Relaxed surfaces of SrAg2In2 (Pnma)

Miller indices refer to the conventional cell with roughly a = 8.6 Å, b = 4.7 Å, c = 12.6 Å. A slab's termination, or an adsorbate's site, needn't be the most stable one. Unless it was free, the lattice is the bulk crystal's, which may come from another functional.

A (113) slab (32 Ag, 32 In and 16 Sr atoms), relaxed in r2SCAN:
80
Lattice="9.8672 0 0 -3.2816 17.5081 0 0 0 25.9192" pbc="T T F"
In 4.573 0.097 7.865
Ag 9.405 0.494 8.136
Ag 7.865 8.985 8.065
In 1.093 2.788 8.163
Ag -0.308 15.27 8.172
Ag 3.514 12.093 8.27
In 7.33 6.22 8.499
In 0.412 7.813 8.584
In 2.928 9.396 8.648
In 6.05 10.974 8.591
Sr 6.097 14.529 8.577
Sr 3.229 5.632 8.697
Sr 0.007 11.642 8.666
Sr 7.147 2.709 8.794
Ag 3.737 16.821 8.794
In 2.213 14.427 8.865
Ag 5.369 8.228 9.041
Ag -0.063 5.057 9.247
Ag 3.633 2.293 9.324
In -1.373 17.492 9.446
In -0.931 14.461 10.731
Ag 5.64 6.08 10.825
Ag 7.224 12.203 10.834
In 5.532 17.485 10.92
Ag 1.237 9.442 10.987
Ag 3.939 15.087 11.019
Sr 7.71 8.817 11.417
In 5.029 3.381 11.461
In 8.035 4.894 11.515
In 0.779 6.688 11.471
In 3.837 8.14 11.506
Sr 3.891 11.652 11.469
Sr 1.621 17.346 11.649
Sr 1.051 2.741 11.729
Ag 1.533 13.888 11.75
Ag 3.146 5.407 12.066
In -0.077 11.582 12.142
Ag 7.54 2.127 12.168
Ag -1.794 16.812 12.195
In 6.306 14.538 12.34
In 6.865 11.627 13.579
Ag 5.098 9.354 13.724
Ag -0.955 6.53 13.751
In 3.381 14.583 13.777
Ag 3.439 3.251 13.853
Sr 5.534 5.916 14.19
Ag 1.771 12.278 14.169
Sr 1.683 8.82 14.27
In 2.749 0.517 14.414
In 5.806 1.969 14.448
In 8.418 3.764 14.404
In 1.556 5.277 14.458
Sr -0.587 14.513 14.45
Sr 5.461 17.349 14.502
Ag -0.635 11.079 14.9
Ag 2.067 16.723 14.932
In 7.639 8.68 14.999
Ag 0.946 2.578 15.094
Ag 5.948 13.963 15.085
In 4.235 11.704 15.188
In 4.677 8.674 16.474
Ag 2.953 6.364 16.595
Ag 6.648 3.6 16.672
Ag 1.216 0.43 16.878
Sr -0.561 5.948 17.125
Ag -0.433 9.344 17.125
In 1.09 11.738 17.054
Sr 3.356 3.025 17.223
In 6.174 0.845 17.336
Sr 7.074 11.636 17.342
Sr 3.297 14.524 17.253
In -2.746 15.191 17.328
In 0.376 16.769 17.271
In 9.122 2.437 17.421
Ag -0.21 14.072 17.649
Ag 3.612 10.895 17.748
In 5.493 5.869 17.756
Ag 7.048 8.164 17.783
Ag 5.306 17.18 17.854
In 2.012 8.56 18.054

A (013) slab (32 Ag, 32 In and 16 Sr atoms), relaxed in r2SCAN:
80
Lattice="8.7006 0 0 0 18.7057 0 0 0 26.7776" pbc="T T F"
In 5.647 2.824 7.837
In 7.404 12.176 7.837
Ag 5.085 0.164 8.042
Ag 7.966 9.517 8.042
Sr 6.817 6.316 8.133
Sr 6.234 15.669 8.133
In 7.828 0.45 8.406
Ag 8.397 3.213 8.397
In 5.223 9.803 8.406
Ag 4.654 12.566 8.397
In 3.556 7.4 8.999
In 0.794 16.752 8.999
Ag 0.857 7.709 9.368
Ag 3.494 17.062 9.368
Sr 2.497 1.572 9.541
Ag 4.285 4.649 9.467
Sr 1.854 10.925 9.541
Ag 0.065 14.002 9.467
In 1.44 4.955 9.648
In 2.91 14.308 9.648
In 7.422 8.989 10.779
In 5.629 18.342 10.779
Sr 6.787 2.945 11.217
Ag 7.988 6.196 11.182
Ag 4.534 9.249 11.171
Sr 6.264 12.298 11.217
Ag 5.063 15.549 11.182
Ag 8.516 18.601 11.171
In 5.258 6.504 11.5
In 7.793 15.856 11.5
In 3.49 3.921 12.119
In 0.86 13.274 12.119
Ag 0.791 4.252 12.449
Ag 3.559 13.605 12.449
Ag 4.19 1.179 12.629
Sr 1.942 7.506 12.612
Ag 0.16 10.532 12.629
Sr 2.408 16.858 12.612
In 1.324 1.484 12.881
In 3.027 10.837 12.881
In 7.377 5.463 13.896
In 5.674 14.816 13.896
Ag 4.511 5.768 14.149
Ag 8.54 15.121 14.149
Sr 6.292 8.795 14.166
Sr 6.758 18.148 14.166
Ag 7.91 2.696 14.329
Ag 5.141 12.048 14.329
In 5.21 3.027 14.659
In 7.84 12.38 14.659
In 3.442 0.444 15.278
In 0.908 9.797 15.278
Ag 0.712 0.752 15.596
Sr 1.914 4.003 15.561
Ag 0.184 7.052 15.607
Ag 3.638 10.105 15.596
Sr 2.436 13.356 15.561
Ag 4.166 16.405 15.607
In 3.072 7.312 15.999
In 1.279 16.665 15.999
In 7.26 1.993 17.13
In 5.791 11.346 17.13
Sr 6.204 5.376 17.237
Sr 6.847 14.729 17.237
Ag 4.416 2.299 17.311
Ag 8.635 11.652 17.311
Ag 5.207 8.592 17.41
Ag 7.844 17.944 17.41
In 7.906 8.901 17.778
In 5.145 18.254 17.778
Ag 0.304 3.734 18.38
In 0.873 6.497 18.372
Ag 4.046 13.087 18.38
In 3.478 15.85 18.372
Sr 1.884 0.632 18.645
Sr 2.466 9.985 18.645
Ag 3.616 6.784 18.736
Ag 0.735 16.137 18.736
In 3.054 4.124 18.94
In 1.297 13.477 18.94

A (001) slab (8 Ag, 8 In and 4 Sr atoms), relaxed in r2SCAN:
20
Lattice="4.654 0 0 0 8.7006 0 0 0 25.8578" pbc="T T F"
Ag 1.164 4.209 7.882
Sr 3.491 6.726 7.939
In 1.164 1.366 8.01
In 3.491 3.42 9.127
Ag 3.491 0.755 9.612
Ag 1.164 7.94 9.92
In 1.164 5.256 10.501
In 3.491 7.427 11.561
Sr 1.164 1.896 11.925
Ag 3.491 4.507 11.895
Sr 1.164 6.247 13.933
Ag 3.491 0.157 13.963
In 3.491 3.076 14.297
In 1.164 0.906 15.357
Ag 1.164 3.589 15.937
Ag 3.491 5.105 16.245
In 3.491 7.771 16.731
In 1.164 5.716 17.848
Sr 3.491 2.376 17.919
Ag 1.164 8.559 17.975

A (101) slab (16 Ag, 16 In and 8 Sr atoms), relaxed in r2SCAN with the first 18 atoms held:
40
Lattice="4.654 0 0 0 15.1876 0 0 0 29.7376" pbc="T T F"
Sr 3.491 14.995 12.077
In 3.491 8.019 12.272
In 1.164 12.387 12.536
Sr 1.164 5.412 12.731
Ag 3.491 10.778 12.946
Ag 3.491 2.921 13.13
In 1.164 1.983 14.501
Ag 1.164 14.378 14.683
Ag 3.491 6.889 14.831
In 3.491 12.718 14.906
Sr 1.164 9.548 15.148
In 3.491 4.095 15.625
In 1.164 6.108 16.314
Sr 3.491 0.656 16.791
In 1.164 12.673 17.033
Ag 1.164 3.315 17.108
Ag 3.491 11.012 17.257
In 3.491 8.22 17.439
Ag 3.491 1.939 7.956
Sr 1.164 4.521 8.247
In 3.491 14.254 8.51
In 1.164 1.036 9.107
Sr 3.491 10.816 9.74
In 1.164 7.754 9.816
Ag 1.164 13.471 9.964
Ag 3.491 6.138 10.138
In 3.491 3.348 10.382
Ag 1.164 2.315 11.622
Ag 1.164 9.633 11.822
Ag 1.164 7.375 18.73
Sr 3.491 4.791 19.123
Ag 1.164 14.439 19.22
In 3.491 12.926 19.426
In 1.164 2.068 19.625
Sr 1.164 10.39 19.77
Ag 3.491 0.54 20.049
Ag 3.491 7.911 20.317
In 1.164 6.908 21.491
Ag 1.164 4.175 21.616
In 3.491 2.642 21.914

A (112) slab (24 Ag, 24 In and 12 Sr atoms), relaxed in r2SCAN with the first 25 atoms held:
60
Lattice="9.8672 0 0 4.3903 14.9107 0 0 0 26.1979" pbc="T T F"
Ag 8.855 5.697 11.126
Ag 5.957 13.199 11.055
Sr 11.525 8.031 11.215
Ag 9.191 10.346 11.245
In 4.182 11.026 11.646
Sr 5.494 5.228 11.824
Ag 3.426 2.489 11.854
In 7.576 8.071 11.872
In 1.545 4.608 12.047
In 8.435 3.125 12.322
In 5.823 1.393 12.668
In 7.235 14.82 12.943
Ag 0.965 2.029 13.135
In 11.071 11.358 13.117
Sr 13.154 14.201 13.165
In 4.599 8.403 13.344
Ag 9.457 9.083 13.744
Sr 7.123 11.397 13.775
Ag 2.824 6.229 13.935
Ag 9.793 13.732 13.863
Ag 3.762 10.94 14.481
Ag 6.66 3.438 14.552
Sr 9.33 5.772 14.641
Ag 6.996 8.087 14.671
In 11.854 8.767 15.072
Ag 11.332 12.626 7.935
Ag 11.063 7.955 8.065
Sr 3.752 10.279 8.092
In 9.677 10.38 8.367
Ag 5.618 4.753 8.53
Sr 7.623 7.422 8.508
In 3.783 6.819 8.591
In 10.583 5.293 8.898
In 8.04 3.618 9.221
In 5.107 2.124 9.534
In 13.372 13.601 9.619
Ag 3.124 4.225 9.654
In 6.87 10.724 9.745
Sr 1.047 1.57 9.836
Ag 7.622 1.026 10.416
Ag 11.625 11.374 10.372
Sr 9.271 13.623 10.395
Ag 5.088 8.512 10.513
Sr 3.316 2.983 15.212
Ag 1.252 0.27 15.317
In 9.189 2.378 15.516
In 5.378 5.774 15.453
In 6.2 0.899 15.778
In 8.065 14.168 16.098
In 4.956 12.623 16.422
Ag 13.01 14.693 16.483
Sr 11.04 12.01 16.556
In 8.849 9.169 16.657
In 2.799 6.227 16.922
Ag 10.643 4.223 17.009
Sr 5.006 9.123 17.048
Ag 7.505 11.557 16.965
Ag 7.426 6.702 17.109
Ag 11.476 8.712 17.752
In 9.89 6.551 18.412

A (010) slab (24 Ag, 24 In and 12 Sr atoms), relaxed in r2SCAN:
60
Lattice="8.7006 0 0 0 12.4484 0 0 0 27.0351" pbc="T T F"
In 7.237 1.785 7.617
In 2.886 4.439 7.617
Ag 0.872 0.185 7.699
Ag 5.222 6.039 7.699
In 7.882 6.878 7.672
In 3.532 11.794 7.672
Ag 4.4 2.086 7.837
Ag 0.049 4.138 7.837
Sr 2.561 8.233 7.892
Sr 6.911 10.44 7.892
In 5.706 7.868 9.935
In 1.356 10.804 9.935
Ag 7.957 0.265 10.013
Ag 3.607 5.959 10.013
Ag 8.61 8.397 9.995
Ag 4.26 10.276 9.995
In 5.227 0.582 10.086
Sr 1.907 2.15 10.137
Sr 6.257 4.075 10.137
In 0.877 5.642 10.086
In 7.832 6.859 12.31
Sr 2.477 8.33 12.336
Sr 6.827 10.343 12.336
In 3.481 11.814 12.31
In 7.371 1.737 12.378
Ag 4.47 2.091 12.407
Ag 0.12 4.133 12.407
In 3.021 4.487 12.378
Ag 5.122 6.395 12.352
Ag 0.772 12.277 12.352
Ag 8.581 8.315 14.628
Ag 4.231 10.357 14.628
Ag 7.929 0.171 14.683
In 5.219 0.635 14.725
Sr 1.873 2.106 14.699
Sr 6.224 4.118 14.699
In 0.869 5.589 14.725
Ag 3.579 6.053 14.683
In 5.68 7.961 14.657
In 1.329 10.711 14.657
In 7.823 6.806 16.949
Sr 2.443 8.374 16.899
Sr 6.793 10.299 16.899
In 3.473 11.867 16.949
Ag 4.441 2.172 17.04
Ag 0.091 4.052 17.04
Ag 5.094 6.49 17.022
Ag 0.743 12.183 17.022
In 7.345 1.644 17.1
In 2.995 4.58 17.1
Sr 1.789 2.009 19.143
Sr 6.14 4.216 19.143
Ag 8.651 8.31 19.198
Ag 4.301 10.362 19.198
Ag 3.478 6.409 19.336
Ag 7.829 12.263 19.336
In 5.168 0.654 19.363
In 0.818 5.57 19.363
In 5.814 8.01 19.418
In 1.464 10.663 19.418

A (111) slab (24 Ag, 24 In and 12 Sr atoms), relaxed in r2SCAN:
60
Lattice="9.8672 0 0 2.1952 13.1074 0 0 0 27.6344" pbc="T T F"
In 7.066 6.774 7.806
Ag 8.799 4.656 8.257
Sr 5.329 3.825 8.606
In 1.437 3.416 8.98
In 4.489 7.319 9.013
Sr 7.13 10.339 9.004
Ag 9.331 7.718 9.16
Ag 3.332 1.312 9.256
In 8.399 2.154 9.526
Ag 3.866 9.951 9.861
In 5.847 0.53 10.165
Ag 2.768 5.479 10.27
Ag 0.876 1.132 10.561
Ag 6.888 7.545 10.605
In 1.818 8.193 10.551
In 4.994 12.211 10.972
Sr 9.262 5.288 11.333
Sr 10.946 11.722 11.334
In 5.386 5.432 11.632
Ag 6.638 2.938 11.662
In 8.883 8.986 11.934
Ag 7.611 11.488 12.07
Sr 3.256 2.648 12.407
In 9.262 2.17 12.765
Sr 4.871 9.139 12.75
In 2.391 6.181 12.979
Ag 1.227 0.023 13.146
Ag 7.262 7.009 13.32
In 6.218 0.779 13.412
Ag 1.499 8.909 13.363
In 5.844 12.329 14.222
Ag 10.563 4.199 14.271
Ag 4.8 6.099 14.315
Ag 10.836 13.085 14.488
In 9.672 6.927 14.655
Sr 7.191 3.969 14.884
In 2.8 10.938 14.869
Sr 8.806 10.459 15.228
Ag 4.452 1.619 15.564
In 3.179 4.121 15.701
In 6.677 7.676 16.003
Ag 5.424 10.169 15.972
Sr 1.116 1.386 16.301
Sr 2.8 7.82 16.302
In 7.068 0.896 16.663
Ag 5.175 5.563 17.029
In 10.245 4.914 17.083
Ag 11.186 11.975 17.073
Ag 9.294 7.629 17.364
In 6.215 12.578 17.47
Ag 8.196 3.157 17.774
In 3.664 10.953 18.108
Ag 8.731 11.796 18.378
Ag 2.732 5.389 18.474
Sr 4.932 2.768 18.63
In 7.574 5.788 18.621
In 10.625 9.692 18.655
Sr 6.733 9.282 19.028
Ag 3.263 8.452 19.378
In 4.996 6.333 19.828

A (302) slab (32 Ag, 32 In and 16 Sr atoms), relaxed in r2SCAN:
80
Lattice="4.654 0 0 0 41.2003 0 0 0 24.91" pbc="T T F"
Ag 3.491 15.377 7.796
Ag 3.491 3.823 7.979
Ag 1.164 21.931 7.953
In 3.491 31.237 7.964
In 3.491 0.904 8.211
Sr 1.164 17.902 8.266
In 3.491 20.514 8.332
In 1.164 35.554 8.416
Sr 1.164 6.406 8.484
Ag 3.491 33.947 8.469
In 3.491 9.735 8.626
In 1.164 14.26 8.81
Ag 3.491 23.271 8.834
In 1.164 24.737 8.795
Ag 1.164 11.466 8.935
Ag 1.164 29.932 8.882
Sr 3.491 38.567 8.921
In 1.164 2.789 8.955
Sr 3.491 27.286 9.069
Ag 1.164 41.151 9.574
In 3.491 16.095 10.471
Ag 3.491 30.095 10.535
In 3.491 4.845 10.582
Ag 3.491 7.604 10.592
Ag 3.491 18.938 10.604
In 1.164 9.201 10.654
Sr 1.164 32.721 10.747
Ag 1.164 37.013 10.744
In 3.491 35.373 10.932
Sr 3.491 12.582 11.033
Sr 1.164 21.54 11.135
In 3.491 24.487 11.361
Ag 1.164 26.131 11.354
Ag 1.164 3.607 11.627
In 1.164 28.897 11.6
Ag 1.164 15.033 11.696
In 1.164 17.875 11.795
Sr 3.491 1.093 11.864
In 1.164 39.59 11.925
Ag 3.491 37.951 12.062
Ag 1.164 10.858 12.848
Sr 1.164 6.516 13.047
In 3.491 9.219 12.985
In 3.491 30.934 13.115
Ag 3.491 33.776 13.214
Ag 3.491 4.002 13.283
In 3.491 19.912 13.31
In 1.164 24.322 13.549
Ag 3.491 22.678 13.556
Sr 3.491 27.269 13.775
Sr 1.164 36.227 13.877
In 1.164 13.437 13.978
Ag 3.491 11.797 14.166
Sr 3.491 16.089 14.163
Ag 1.164 0.005 14.318
In 1.164 2.764 14.328
Ag 1.164 29.872 14.306
In 3.491 39.608 14.256
Ag 1.164 18.714 14.375
In 1.164 32.715 14.439
Ag 3.491 7.658 15.336
Sr 1.164 21.523 15.841
In 3.491 4.82 15.955
Sr 1.164 10.242 15.989
Ag 3.491 18.877 16.028
Ag 3.491 37.343 15.975
In 3.491 24.073 16.115
Ag 1.164 25.538 16.076
In 3.491 34.549 16.1
In 1.164 39.074 16.284
Sr 3.491 1.203 16.426
Ag 1.164 14.862 16.441
In 3.491 13.255 16.494
In 1.164 28.295 16.578
Sr 3.491 30.907 16.644
In 1.164 6.705 16.699
Ag 1.164 3.785 16.931
In 1.164 17.572 16.946
Ag 3.491 26.878 16.957
Ag 1.164 33.432 17.114

A (012) slab (24 Ag, 24 In and 12 Sr atoms), relaxed in r2SCAN:
60
Lattice="8.7006 0 0 0 15.5436 0 0 0 27.2447" pbc="T T F"
Sr 6.127 10.909 8.079
In 7.341 7.43 8.28
In 0.723 12.098 8.639
Ag 4.617 7.972 8.811
Ag 7.955 4.881 9.035
Ag 3.392 12.743 9.037
In 5.205 5.239 9.294
Ag 0.03 9.482 9.551
Sr 6.804 1.791 9.73
In 2.897 9.965 9.687
In 5.698 14.071 9.858
Sr 1.846 6.562 10.177
Ag 8.496 14.297 10.248
In 3.531 3.002 10.397
Ag 0.836 3.369 10.718
Ag 5.013 11.511 10.988
In 7.748 11.716 11.253
Ag 4.227 0.392 11.4
In 1.343 0.716 11.51
Sr 6.244 8.205 11.612
In 7.411 4.886 11.818
Ag 4.521 5.199 12.112
Sr 2.361 12.973 12.153
In 0.856 9.393 12.271
Ag 3.565 9.736 12.546
Ag 7.942 2.243 12.838
In 5.219 2.586 13.066
Ag 0.188 6.789 13.261
Sr 6.766 14.555 13.286
In 3.047 7.1 13.486
In 5.653 11.231 13.759
Sr 1.934 3.776 13.958
Ag 8.513 11.541 13.984
In 3.482 0.201 14.179
Ag 0.759 0.544 14.406
Ag 5.136 8.594 14.699
In 7.845 8.938 14.974
Sr 6.339 5.358 15.092
Ag 4.18 13.132 15.133
In 1.29 13.445 15.427
Sr 2.457 10.125 15.633
In 7.357 2.071 15.734
Ag 4.474 2.395 15.845
In 0.953 6.615 15.991
Ag 3.687 6.819 16.257
Ag 7.864 14.962 16.527
In 5.17 15.329 16.848
Ag 0.205 4.033 16.997
Sr 6.855 11.769 17.067
In 3.002 4.26 17.387
Sr 1.896 0.996 17.515
In 5.804 8.366 17.557
Ag 8.67 8.848 17.693
In 3.496 13.091 17.951
Ag 5.309 5.588 18.208
Ag 0.745 13.45 18.209
Ag 4.084 10.358 18.433
In 7.978 6.233 18.605
In 1.359 10.901 18.964
Sr 2.574 7.421 19.166
